Relaxed structures from a DFT study of an O vacancy near the interface of amorphous Al2O3 on amorphous InGaZn4O7

They can include metastable forms and reference structures, such as a clean host or a free molecule. Learned potentials proposed many of the starting structures, and made any amorphous part.

A reaction's end (Al52Ga11HIn11O154Zn44, charge +1), relaxed in r2SCAN:
273
Lattice="11 0 0 0 11 0 0 0 25.5228" pbc="T T T"
Al 3.617 1.354 0.014
Zn 3.527 4.349 0.062
Zn 0.556 1.327 0.245
O 5.481 3.86 0.158
O 8.569 7.739 0.171
Al 10.691 4.549 0.347
Zn 5.088 8.632 0.435
Ga 6.628 0.488 0.529
Zn 2.215 7.016 0.46
Zn 10.508 7.874 0.488
O 7 9.719 0.596
In 7.565 5.791 0.712
O 3.204 8.869 0.797
Zn 8.605 2.296 1.442
O 2.985 5.578 1.415
O 6.007 7.184 1.431
O 3.909 1.885 1.667
O 10.406 1.535 1.816
O 6.849 1.364 2.121
O 7.72 3.96 2.063
O 10.86 4.435 2.124
O 0.891 7.579 2.066
In 7.75 8.424 2.148
In 5.665 3.172 2.292
Zn 4.463 6.48 2.384
O 8.681 6.553 2.527
Zn 1.355 5.647 2.595
Zn 2.372 8.893 2.673
Zn 10.722 10.876 2.793
Ga 3.056 0.947 3.048
O 9.557 9.323 2.958
O 1.678 10.682 2.982
Zn 0.33 2.748 3.175
O 4.869 4.848 3.334
Zn 10.525 7.665 3.525
In 8.932 4.788 3.635
O 3.815 7.886 3.604
O 6.977 9.565 3.674
O 4.433 10.939 3.74
Zn 6.356 0.563 3.822
O 2.154 2.411 3.812
O 5.398 2.442 4.443
Zn 5.235 8.992 4.428
O 1.941 5.462 4.451
Ga 8.691 10.006 4.618
O 10.182 3.341 4.699
In 3.411 3.841 4.701
O 10.322 0.151 4.779
Zn 5.749 5.783 4.818
O 0.994 8.399 4.786
O 9.943 6.343 5.005
Zn 2.641 7.264 5.071
Zn 1.1 10.355 5.184
O 7.7 0.444 5.332
O 7.562 5.013 5.266
O 6.39 7.415 5.547
Zn 4.416 0.69 5.599
Zn 9.443 1.617 5.83
In 0.35 4.839 5.761
Ga 8.168 6.879 5.889
O 8.951 8.678 5.877
O 2.559 0.338 6.082
O 4.685 4.686 6.088
In 6.469 3.278 6.163
O 5.033 9.816 6.204
O 1.895 3.621 6.639
In 10.839 8.03 6.551
Zn 1.522 1.713 6.805
O 3.345 7.73 6.802
Zn 6.682 10.779 6.881
O 5.502 1.468 7.097
O 8.22 2.472 7.12
Zn 5.415 8.143 7.194
Zn 3.026 9.675 7.252
O 0.601 6.242 7.424
O 0.931 9.576 7.362
O 10.768 1.526 7.518
O 8.686 6.824 7.728
Zn 4.681 5.124 7.954
Zn 2.379 6.864 8.184
O 6.229 4.012 8.256
Zn 9.723 2.897 8.426
O 6.805 9.584 8.399
Zn 4.232 1.214 8.528
Ga 1.973 3.847 8.496
O 5.594 6.765 8.537
Zn 0.124 10.88 8.504
Zn 6.957 2.251 8.68
Zn 7.284 5.637 8.723
Zn 10.246 5.769 8.847
O 3.901 10.329 8.912
O 2.649 2.204 8.981
O 3.105 5.164 9.102
In 8.387 8.445 9.127
O 8.8 4.497 9.222
O 0.396 4.036 9.402
O 9.581 10.131 9.612
O 2.351 7.765 9.849
O 5.7 1.356 9.946
Zn 5.717 10.202 9.988
O 8.599 2.036 10.061
O 1.201 0.011 10.182
O 10.342 7.145 10.263
Zn 5.564 7.303 10.381
O 7.533 7.066 10.475
In 2.875 9.653 10.635
Ga 8.537 0.317 10.671
Ga 8.391 3.748 10.872
In 2.132 1.743 10.967
Zn 3.496 5.169 11.03
Ga 1.014 7.291 10.956
O 4.764 8.864 11.222
Zn 10.863 10.042 11.217
Zn 0.337 4.383 11.334
O 7.205 10.287 11.284
Ga 5.44 2.416 11.383
O 6.648 3.821 11.436
O 3.776 3.272 11.665
O 9.526 4.875 11.818
Zn 8.949 6.896 11.811
O 3.351 0.333 11.923
O 4.893 6.142 11.943
O 1.656 5.791 11.983
O 1.102 8.811 12.011
O 9.653 0.222 12.184
O 0.621 2.619 12.159
Zn 6.38 5.263 12.751
Zn 4.784 7.9 12.92
Ga 10.119 1.769 13.012
Zn 7.795 9.655 12.995
O 5.6 1.56 13.136
O 9.255 8.387 13.058
O 8.51 2.695 13.187
Al 4.02 0.627 13.498
Zn 4.137 3.481 13.671
Zn 9.172 4.609 13.726
O 7.901 6.039 13.703
Al 2.024 6.163 13.729
Zn 0.036 8.659 13.651
O 3.075 7.58 13.834
Zn 1.423 2.799 14.124
O 6.328 8.371 14.092
Ga 6.981 2.35 14.174
O 3.146 1.893 14.301
O 6.006 4.026 14.363
O 2.628 4.623 14.393
O 4.177 10.075 14.427
O 0.065 1.35 14.482
O 10.77 4.043 14.474
O 0.59 6.846 14.535
O 7.197 10.705 14.602
O 1.246 9.736 14.82
Al 7.521 7.294 14.901
Al 2.825 8.943 14.912
Al 5.788 9.794 15.239
Al 0.327 0.058 15.568
O 7.725 1.919 15.856
Al 10.628 6.994 15.946
O 9.004 7.798 15.921
Al 8.086 0.22 16.005
O 9.672 10.443 15.95
Al 5.864 4.802 16.069
O 4.183 5.707 16.112
Al 10.825 3.894 16.172
Al 3.109 4.256 16.169
O 6.641 6.45 16.172
O 1.535 3.319 16.371
O 4.622 3.312 16.392
O 5.348 0.189 16.601
O 3.066 8.313 16.561
O 6.353 8.923 16.699
O 10.22 5.514 16.759
O 7.428 4.248 16.974
O 0.84 0.601 17.085
O 0.225 8.266 17.07
Al 9.627 9.081 17.055
Al 4.883 1.78 17.215
O 9.849 3.01 17.272
Al 7.976 2.605 17.532
Al 3.615 6.692 17.455
Al 1.618 2.004 17.618
Al 8.649 5.323 17.663
O 7.763 10.937 17.748
Al 6.45 7.454 17.776
Al 1.808 8.663 17.84
O 3.292 1.531 17.989
O 2.77 4.815 18.006
Al 6.093 10.239 18.006
H 1.849 5.117 18.107
O 6.244 2.348 18.254
O 5.054 6.517 18.465
O 7.82 6.611 18.543
O 2.378 7.202 18.606
O 9.474 9.449 18.751
O 2.209 10.045 18.808
O 1.104 2.919 19.034
O 8.807 1.895 19.057
O 5.958 8.79 19.069
Al 10.199 3.063 19.158
O 9.162 4.564 19.206
Al 8.946 0.151 19.286
Al 3.354 0.304 19.277
O 5.122 0.143 19.36
Al 5.84 3.085 19.771
Al 2.511 4.09 19.877
O 1.08 5.348 20.041
O 4.038 3.074 20.143
O 6.484 4.701 20.078
Al 5.207 5.914 20.129
O 0.733 8.434 20.119
Al 10.003 8.502 20.116
Al 8.164 5.646 20.223
O 10.681 0.292 20.275
Al 1.997 6.994 20.345
Al 1.169 10.172 20.445
O 9.338 6.992 20.503
O 3.568 5.55 20.621
Al 5.056 8.617 20.588
O 7.775 10.791 20.584
O 2.474 0.385 20.802
Al 6.138 0.314 20.94
O 10.467 3.058 20.98
O 3.321 8.302 20.955
O 6.021 2.06 21.183
O 5.884 7.139 21.198
Al 0.436 4.461 21.416
Al 10.737 1.456 21.695
O 9.542 9.194 21.675
O 5.313 9.939 21.68
O 2.115 3.823 21.848
Al 4.409 2.575 21.889
O 8.347 5.566 22.064
O 1.825 6.653 22.131
Al 9.032 7.302 22.241
Al 8.422 10.473 22.269
O 0.948 10.079 22.372
O 9.237 1.127 22.548
Al 3.279 5.334 22.511
Al 2.369 0.308 22.606
O 4.016 1.101 22.741
O 4.715 4.08 22.793
Al 2.981 8.058 22.762
O 1.109 1.649 22.871
O 6.839 0.301 22.985
O 10.737 4.846 22.978
O 7.628 7.968 23.014
O 4.218 6.805 23.131
Al 5.984 7.214 23.125
O 10.453 7.499 23.29
O 7.526 3.371 23.399
Al 8.912 4.586 23.386
Al 10.629 9.31 23.424
Al 5.078 10.508 23.42
O 3.265 9.816 23.471
Al 7.89 1.656 23.571
Al 1.637 3.248 23.733
Al 0.829 6.356 23.689
O 8.975 9.947 23.928
Al 6.022 4.216 24.03
O 2.249 5.029 24.008
O 5.74 8.84 24.123
O 6.55 5.869 24.213
O 1.967 7.831 24.244
Al 7.71 8.885 24.596
O 3.058 2.725 24.658
Al 2.127 9.558 25.024
O 5.042 0.393 25.079
O 0.41 3.142 25.073
O 9.068 4.703 25.15
O 0.313 9.506 25.111
O 7.995 1.464 25.286
O 2.167 0.339 25.383
O 0.351 6.117 25.429

A reaction's end (Al52Ga11HIn11O154Zn44, charge +1), relaxed in r2SCAN:
273
Lattice="11 0 0 0 11 0 0 0 25.5228" pbc="T T T"
O 2.175 0.319 0.019
Al 3.617 1.35 0.062
Zn 3.565 4.388 0.054
Zn 0.549 1.321 0.221
O 5.517 3.889 0.175
O 8.56 7.752 0.181
Al 10.679 4.572 0.36
Zn 2.248 6.967 0.389
Zn 10.514 7.901 0.44
Zn 5.087 8.638 0.397
Ga 6.641 0.499 0.519
O 6.998 9.728 0.595
In 7.56 5.812 0.671
O 3.206 8.839 0.8
Zn 8.62 2.301 1.426
O 2.992 5.594 1.448
O 6.016 7.195 1.436
O 3.957 1.874 1.717
O 10.42 1.55 1.849
O 6.875 1.364 2.127
O 7.762 3.979 2.071
O 0.875 7.599 2.088
In 7.748 8.449 2.135
O 10.849 4.466 2.151
In 5.704 3.189 2.277
Zn 4.466 6.512 2.382
Zn 1.352 5.694 2.583
O 8.704 6.599 2.573
Zn 2.362 8.891 2.64
Zn 10.722 10.893 2.818
O 9.542 9.36 2.977
Ga 3.057 0.946 3.061
O 1.678 10.675 3.059
Zn 0.339 2.771 3.174
O 4.887 4.872 3.325
Zn 10.486 7.672 3.519
In 8.952 4.813 3.641
O 3.807 7.903 3.619
O 6.959 9.572 3.678
Zn 6.333 0.6 3.844
O 2.164 2.424 3.817
O 4.418 10.969 3.816
O 5.467 2.493 4.406
O 1.958 5.455 4.446
Zn 5.249 8.973 4.45
Ga 8.662 10.006 4.627
O 10.211 3.365 4.719
In 3.443 3.841 4.655
O 10.302 0.158 4.815
Zn 5.752 5.767 4.827
O 0.952 8.378 4.827
O 9.961 6.312 5.046
Zn 2.625 7.286 5.067
Zn 1.067 10.329 5.206
O 7.571 5.011 5.273
O 7.678 0.435 5.364
O 6.376 7.39 5.581
Zn 4.348 0.589 5.677
In 0.388 4.827 5.748
O 8.938 8.646 5.847
Zn 9.445 1.575 5.913
Ga 8.15 6.856 5.922
O 4.657 4.673 6.084
O 2.493 0.279 6.165
In 6.468 3.253 6.174
O 5.04 9.775 6.225
In 10.798 7.974 6.579
O 1.854 3.58 6.659
O 3.306 7.714 6.812
Zn 6.655 10.791 6.913
Zn 1.518 1.66 6.963
O 5.438 1.469 7.067
O 8.222 2.482 7.137
Zn 5.404 8.149 7.242
O 0.595 6.181 7.418
O 0.848 9.517 7.433
Zn 2.929 9.617 7.353
O 10.736 1.489 7.599
O 8.724 6.85 7.749
Zn 4.696 5.139 7.95
O 6.251 4.041 8.21
Zn 2.371 6.807 8.191
O 6.783 9.59 8.419
Zn 9.708 2.87 8.528
Ga 1.986 3.828 8.512
Zn 4.242 1.198 8.569
O 5.595 6.762 8.557
Zn 0.101 10.837 8.619
Zn 6.991 2.341 8.765
Zn 7.299 5.622 8.852
Zn 10.222 5.728 8.883
O 3.884 10.312 8.931
O 2.603 2.149 8.963
O 3.128 5.126 9.11
In 8.382 8.488 9.157
O 8.794 4.467 9.35
O 0.394 4.025 9.373
O 9.556 10.135 9.672
O 2.375 7.754 9.813
O 5.694 1.397 9.94
Zn 5.709 10.224 10.048
O 8.561 2.039 10.063
O 10.393 7.16 10.197
O 1.182 10.979 10.267
O 7.531 7.075 10.442
Zn 5.542 7.308 10.403
In 2.862 9.626 10.68
Ga 8.566 0.356 10.774
Ga 1.046 7.295 10.946
In 2.154 1.706 11.015
Ga 8.426 3.68 11.09
Zn 3.53 5.136 11.091
O 6.61 3.911 11.346
Zn 0.385 4.384 11.309
O 4.765 8.855 11.262
O 7.202 10.318 11.307
Ga 5.446 2.459 11.397
Zn 10.804 10.012 11.403
O 3.763 3.245 11.657
Zn 8.983 6.941 11.742
O 9.613 4.946 11.836
O 3.471 0.323 11.854
O 1.704 5.778 11.926
O 4.93 6.152 11.951
O 1.183 8.788 12.014
O 9.744 0.414 12.18
O 0.715 2.681 12.162
O 9.399 8.621 12.676
Zn 6.474 5.317 12.753
O 8.453 2.684 12.905
Zn 4.754 7.864 12.983
Zn 7.757 9.605 13.009
O 5.657 1.591 13.116
Ga 10.166 1.964 13.122
Al 4.122 0.559 13.451
O 8.009 6.201 13.629
Al 1.975 6.089 13.728
Zn 0.032 8.572 13.663
Zn 4.208 3.398 13.817
Zn 9.61 5.167 13.789
O 3.005 7.511 13.866
Ga 7.072 2.438 14.108
O 6.356 8.322 14.109
Zn 1.525 2.684 14.181
O 0.295 6.633 14.232
O 3.211 1.763 14.266
O 6.097 4.084 14.304
O 2.613 4.539 14.321
O 0.21 1.193 14.375
O 10.545 3.685 14.416
O 4.215 9.989 14.366
O 7.208 10.647 14.592
O 1.234 9.593 14.836
Al 2.854 8.889 14.949
Al 7.587 7.301 14.972
Al 5.804 9.758 15.258
Al 0.351 10.968 15.546
O 7.775 1.908 15.752
O 9.142 7.75 15.832
O 9.686 10.4 15.94
Al 8.117 0.202 15.966
Al 5.859 4.783 16.041
O 4.258 5.703 16.021
Al 10.995 6.784 16.022
Al 10.75 3.765 16.14
O 4.585 3.252 16.177
Al 3.05 4.318 16.176
H 1.543 6.072 16.244
O 6.754 6.394 16.206
O 1.496 3.257 16.279
O 5.325 0.146 16.563
O 10.056 5.387 16.57
O 3.15 8.33 16.587
O 6.462 8.917 16.701
O 0.878 0.529 17.046
O 7.368 4.158 16.972
Al 9.706 8.979 16.994
Al 4.832 1.774 17.111
O 0.306 8.216 17.094
O 9.834 2.848 17.262
Al 7.933 2.518 17.534
Al 3.551 6.486 17.485
Al 1.594 1.976 17.55
Al 8.541 5.328 17.568
O 7.739 0.069 17.723
Al 6.428 7.457 17.797
Al 1.901 8.628 17.85
O 3.272 1.525 17.935
O 2.995 4.752 17.92
Al 6.097 10.259 17.994
O 6.151 2.334 18.208
O 5.06 6.508 18.452
O 7.797 6.602 18.549
O 2.441 7.197 18.663
O 9.434 9.438 18.683
O 2.219 10.032 18.828
O 1.079 2.932 18.936
O 8.753 1.922 19.132
Al 10.181 3.064 19.131
O 9.171 4.575 19.113
O 5.935 8.809 19.058
O 5.094 0.139 19.336
Al 8.929 0.16 19.262
Al 3.332 0.333 19.255
Al 2.486 4.183 19.5
Al 5.742 3.096 19.729
O 3.937 3.117 20.09
O 6.466 4.688 20.072
O 1.123 5.293 20.089
Al 5.199 5.919 20.118
O 0.715 8.412 20.133
Al 9.985 8.512 20.073
Al 8.184 5.624 20.172
O 10.665 0.259 20.258
Al 2.013 6.96 20.363
Al 1.176 10.143 20.423
O 9.317 7.003 20.477
O 3.564 5.58 20.647
Al 5.023 8.645 20.58
O 7.739 10.796 20.564
O 2.441 0.421 20.788
Al 6.096 0.351 20.894
O 10.525 3.026 20.962
O 3.294 8.341 20.996
O 5.891 2.076 21.158
O 5.854 7.165 21.199
Al 0.564 4.357 21.446
Al 10.737 1.422 21.685
O 9.519 9.192 21.658
O 5.284 9.981 21.673
Al 4.234 2.639 21.849
O 8.375 5.546 22.04
O 2.19 3.751 22.051
O 1.824 6.639 22.16
Al 9.023 7.296 22.208
Al 8.392 10.477 22.24
O 0.943 10.068 22.357
O 9.223 1.121 22.528
Al 3.281 5.335 22.527
Al 2.345 0.316 22.586
O 3.954 1.147 22.769
O 4.71 4.089 22.816
Al 2.966 8.073 22.772
O 1.062 1.61 22.947
O 6.824 0.325 22.995
O 10.786 4.806 22.985
O 7.626 7.944 23.016
Al 5.969 7.224 23.101
O 4.206 6.83 23.171
O 10.433 7.493 23.291
O 7.547 3.376 23.404
Al 8.952 4.574 23.357
Al 10.61 9.314 23.385
Al 5.058 10.565 23.402
O 3.246 9.85 23.506
Al 7.893 1.658 23.559
Al 0.814 6.353 23.681
Al 1.642 3.256 23.791
O 8.956 9.949 23.909
Al 6.035 4.216 24.006
O 2.274 5.084 24.101
O 5.747 8.869 24.109
O 6.534 5.879 24.215
O 1.933 7.864 24.249
Al 7.696 8.888 24.571
O 3.027 2.732 24.764
Al 2.117 9.572 25.036
O 5.044 0.415 25.095
O 0.395 3.15 25.125
O 9.069 4.724 25.14
O 0.293 9.546 25.096
O 8.014 1.471 25.285
O 0.338 6.14 25.445

A reaction's end (Al52Ga11HIn11O154Zn44, charge +1), relaxed in r2SCAN:
273
Lattice="11 0 0 0 11 0 0 0 25.5228" pbc="T T T"
Al 3.624 1.376 0.057
Zn 3.586 4.41 0.07
Zn 0.553 1.342 0.247
O 5.534 3.909 0.152
O 8.565 7.757 0.167
Al 10.689 4.581 0.374
Zn 2.228 7.014 0.444
Zn 5.089 8.652 0.417
Ga 6.639 0.505 0.527
Zn 10.508 7.904 0.476
O 6.997 9.735 0.606
In 7.554 5.796 0.68
O 3.21 8.875 0.808
Zn 8.62 2.303 1.444
O 2.994 5.605 1.444
O 6.007 7.197 1.419
O 3.946 1.894 1.711
O 10.411 1.542 1.836
O 6.869 1.369 2.129
O 7.738 3.966 2.062
O 0.89 7.598 2.068
In 7.749 8.426 2.139
O 10.855 4.463 2.154
In 5.689 3.18 2.287
Zn 4.48 6.496 2.39
O 8.681 6.56 2.523
Zn 1.361 5.676 2.601
Zn 2.38 8.888 2.672
Zn 10.724 10.878 2.796
O 9.556 9.327 2.962
O 1.683 10.675 3.018
Ga 3.064 0.942 3.062
Zn 0.334 2.762 3.177
O 4.886 4.85 3.33
Zn 10.517 7.66 3.515
In 8.94 4.798 3.63
O 3.815 7.882 3.622
O 6.98 9.55 3.682
O 4.442 10.928 3.745
Zn 6.362 0.551 3.813
O 2.15 2.401 3.835
O 5.397 2.437 4.449
Zn 5.238 8.985 4.43
O 1.943 5.455 4.458
Ga 8.694 9.992 4.622
O 10.186 3.342 4.71
In 3.423 3.844 4.679
O 10.325 0.14 4.788
Zn 5.755 5.778 4.821
O 0.993 8.378 4.79
O 9.942 6.34 5.011
Zn 2.644 7.254 5.083
Zn 1.115 10.336 5.16
O 7.698 0.429 5.333
O 7.566 5.003 5.268
Zn 4.426 0.684 5.597
O 6.393 7.405 5.557
Zn 9.434 1.608 5.82
In 0.35 4.843 5.768
Ga 8.169 6.867 5.899
O 8.948 8.668 5.891
O 2.564 0.334 6.071
O 4.682 4.681 6.083
In 6.467 3.268 6.16
O 5.016 9.796 6.21
O 1.891 3.621 6.645
In 10.84 8.027 6.552
Zn 1.49 1.723 6.697
O 3.339 7.701 6.823
Zn 6.681 10.746 6.873
O 5.511 1.442 7.102
O 8.217 2.462 7.115
Zn 5.414 8.118 7.2
Zn 3.032 9.66 7.228
O 0.573 6.238 7.447
O 0.95 9.56 7.356
O 10.776 1.52 7.5
O 8.664 6.793 7.742
Zn 4.656 5.095 7.953
Zn 2.357 6.85 8.203
O 6.206 3.976 8.253
Zn 9.722 2.88 8.412
O 6.8 9.535 8.382
Zn 4.222 1.195 8.515
Ga 1.964 3.813 8.503
O 5.58 6.728 8.54
Zn 0.137 10.876 8.473
Zn 6.945 2.215 8.666
Zn 7.263 5.594 8.719
Zn 10.219 5.751 8.866
O 3.899 10.304 8.9
O 2.67 2.196 9.014
O 3.084 5.149 9.111
O 8.782 4.462 9.223
In 8.37 8.402 9.154
O 0.38 4.012 9.396
O 9.597 10.09 9.576
O 5.699 1.304 9.94
O 2.265 7.758 9.87
O 8.611 1.98 10.046
Zn 5.705 10.164 9.954
O 1.207 10.98 10.167
O 10.261 7.11 10.33
Zn 5.54 7.251 10.382
O 7.5 7.029 10.5
Ga 8.545 0.258 10.635
In 2.869 9.625 10.605
Ga 8.39 3.684 10.863
In 2.137 1.711 10.979
Zn 3.483 5.12 11.037
Ga 0.95 7.248 10.986
O 4.741 8.826 11.207
Zn 10.883 10.005 11.172
O 7.22 10.201 11.226
Zn 0.331 4.31 11.333
Ga 5.431 2.362 11.377
O 6.641 3.76 11.4
O 3.776 3.231 11.68
O 9.527 4.785 11.823
O 3.31 0.268 11.941
Zn 8.871 6.8 11.866
O 1.629 5.749 11.986
O 4.871 6.106 11.958
O 0.981 8.733 12.086
O 9.623 0.1 12.186
O 0.602 2.545 12.161
Zn 6.364 5.186 12.716
Zn 4.801 7.889 12.908
Ga 10.11 1.663 12.992
Zn 7.728 9.672 12.982
O 5.577 1.487 13.117
O 8.505 2.587 13.17
O 9.016 8.235 13.354
Al 3.994 0.575 13.506
O 7.899 5.926 13.644
Zn 4.151 3.43 13.685
Zn 9.169 4.489 13.732
Al 1.975 6.116 13.72
Zn 10.886 8.597 13.691
O 3.134 7.466 13.926
O 6.324 8.38 14.077
Ga 6.99 2.208 14.17
Zn 1.4 2.721 14.154
O 3.147 1.859 14.307
O 6.055 3.943 14.325
O 2.666 4.626 14.404
O 4.141 10.026 14.448
O 0.047 1.267 14.467
O 10.791 4.011 14.492
O 0.585 6.825 14.556
O 7.173 10.754 14.592
Al 7.691 7.332 14.746
O 1.193 9.66 14.816
Al 2.781 8.89 14.935
H 4.114 6.399 15.177
Al 5.781 9.789 15.234
Al 0.293 10.991 15.574
O 7.736 1.903 15.88
Al 6.043 4.767 15.996
O 4.234 5.83 15.961
O 6.705 6.464 16.041
Al 10.702 6.975 16.023
O 9.067 7.738 15.989
O 9.632 10.397 15.976
Al 8.053 0.195 16.051
Al 10.873 3.882 16.199
Al 3.101 4.237 16.169
O 1.568 3.234 16.301
O 4.686 3.394 16.365
O 5.361 0.219 16.587
O 3.022 8.237 16.573
O 6.394 8.954 16.687
O 10.295 5.487 16.799
O 7.524 4.256 16.938
O 0.848 0.537 17.073
O 0.257 8.263 17.139
Al 9.64 9.043 17.099
Al 4.915 1.829 17.203
O 9.884 2.978 17.271
Al 3.546 6.597 17.538
Al 1.621 1.957 17.566
Al 8.011 2.606 17.552
Al 8.708 5.349 17.664
Al 6.456 7.435 17.692
O 2.877 4.918 17.801
O 7.734 10.971 17.795
O 3.308 1.544 17.94
Al 1.836 8.666 17.906
Al 6.068 10.25 18.018
O 6.255 2.415 18.256
O 5.102 6.439 18.369
O 7.83 6.626 18.497
O 2.455 7.267 18.716
O 9.455 9.471 18.77
O 2.236 10.076 18.831
O 1.131 2.977 18.919
O 5.851 8.777 19.028
O 8.831 1.92 19.082
Al 10.239 3.081 19.154
O 9.19 4.578 19.208
O 5.121 0.182 19.35
Al 8.933 0.173 19.308
Al 3.359 0.36 19.28
Al 2.499 4.264 19.446
Al 5.777 3.156 19.765
O 3.961 3.209 20.018
O 6.499 4.747 20.09
O 1.139 5.321 20.092
Al 5.223 5.968 20.1
O 0.736 8.45 20.135
Al 10.007 8.542 20.138
Al 8.182 5.653 20.224
O 10.685 0.286 20.282
Al 2.036 6.998 20.407
O 9.286 7.051 20.491
Al 1.19 10.184 20.457
O 3.575 5.643 20.602
Al 5.019 8.679 20.599
O 7.743 10.834 20.599
O 2.457 0.457 20.801
Al 6.106 0.403 20.954
O 10.581 3.026 20.96
O 3.291 8.381 21.02
O 5.859 2.127 21.171
O 5.867 7.201 21.189
Al 0.618 4.357 21.453
Al 10.755 1.434 21.718
O 9.544 9.232 21.697
O 5.282 10.014 21.679
Al 4.165 2.705 21.837
O 2.265 3.745 22.032
O 8.406 5.57 22.067
O 1.843 6.652 22.171
Al 9.031 7.313 22.243
Al 8.398 10.5 22.274
O 0.951 10.107 22.373
O 9.232 1.149 22.544
Al 3.31 5.371 22.537
Al 2.358 0.349 22.617
O 3.957 1.188 22.758
O 4.732 4.142 22.779
Al 2.982 8.106 22.802
O 6.821 0.364 22.979
O 1.08 1.65 22.952
O 10.822 4.8 22.977
O 7.63 7.991 23.009
Al 5.982 7.255 23.114
O 4.223 6.862 23.159
O 10.458 7.509 23.286
O 7.561 3.4 23.386
Al 8.982 4.577 23.37
Al 10.618 9.335 23.416
Al 5.059 10.583 23.418
O 3.256 9.874 23.51
Al 7.894 1.687 23.573
Al 0.838 6.367 23.701
Al 1.663 3.284 23.81
O 8.957 9.977 23.935
Al 6.046 4.242 23.99
O 2.288 5.097 24.084
O 5.748 8.893 24.113
O 6.549 5.904 24.196
O 1.951 7.879 24.262
Al 7.701 8.906 24.594
O 3.065 2.765 24.747
O 5.047 0.434 25.09
O 0.422 3.171 25.134
O 9.085 4.725 25.139
O 0.3 9.552 25.111
Al 2.121 9.594 25.054
O 8.002 1.487 25.288
O 0.342 6.147 25.441
O 2.177 0.355 25.487
